Ta4V2MnCo5 (Amm2)

Ta4V2MnCo5 was modelled from Ta2VFe3 (P63/mmc; itself a constructed crystal) by replacing Fe by Mn, then replacing 83.3% of the Mn by Co in an ordered pattern.

How was it computed?
VASP relaxed the cell in r2SCAN, with PBE PAW potentials (V_sv, Mn_pv, Co, Ta_pv), a 500 eV cutoff, Gaussian smearing of 0.1 eV. A copy was also relaxed with PBEsol (VASP) and the machine-learned potential SevenNet-0.

Computing times, on virtual CPUs of a shared Intel Xeon server
Method | k-points | One run
r2SCAN (VASP) | 8×8×4 | not given
PBEsol (VASP) | 8×8×4 | not given
SevenNet-0 | n/a | 1 s on 1 CPU
PBEsol+DMFT (w2dynamics) | 8×8×4 | 18 min on 16 CPUs
One run is the wall time to compute the 12-atom cell from scratch, at fixed geometry with those k-points, plus any analysis of its bands, orbitals and charges, which differs between methods. DMFT's k-points and times are for primitive cells, which can have fewer atoms, and one run covers its bands and all the iterations of its loop.

r2SCAN tends to overstate a metal's moments. The formation energy's elemental references include antiferromagnetic fcc Mn. The spins were started parallel, and another order may lie lower.

Where are the atoms?
The crystal is orthorhombic, Amm2 (No. 38), with a = 7.701 Å, b = 4.891 Å, c = 8.433 Å. Its sites are V 4c (0.257, 0, 0.998); Co 4d (0, 0.246, 0.419), 4e (1/2, 0.260, 0.084), 2b (1/2, 0, 0.826); Mn 2a (0, 0, 0.178); Ta 4c (0.188, 0, 0.665), 4c (0.317, 0, 0.332).

What does the calculation predict?
Formation energy (eV/atom): r2SCAN gives −0.189, PBEsol gives −0.298, SevenNet-0 gives −0.274
Spin moment per atom (μB): r2SCAN gives 0.41, PBEsol gives 0.11
Volume per atom (Å³): r2SCAN gives 13.24, PBEsol gives 12.84, SevenNet-0 gives 13.40
Bulk modulus (GPa): SevenNet-0 gives 202

It has no band gap in r2SCAN, and the states at the Fermi level are mainly Co d and Ta d. Dynamical mean-field theory (PBEsol+DMFT in w2dynamics; U = 7.3 eV and J = 0.88 eV on Co d; U = 6 eV and J = 0.76 eV on Mn d; U = 4.9 eV and J = 0.64 eV on V d) describes the paramagnet at 600 K. Such results depend on U and J. The paramagnet is a metal whose quasiparticles are damped, so its mass enhancement is rough. It has a mass enhancement of 1.5 and unscreened d moments of up to 1.2 μB.

What is known of its stability?
At 0 K, SevenNet-0 finds no imaginary vibration in a supercell of 48 atoms. Its r2SCAN energy of mixing from Ta2VMn3 and Ta2VCo3 in the P63/mmc structure is −14 meV/atom.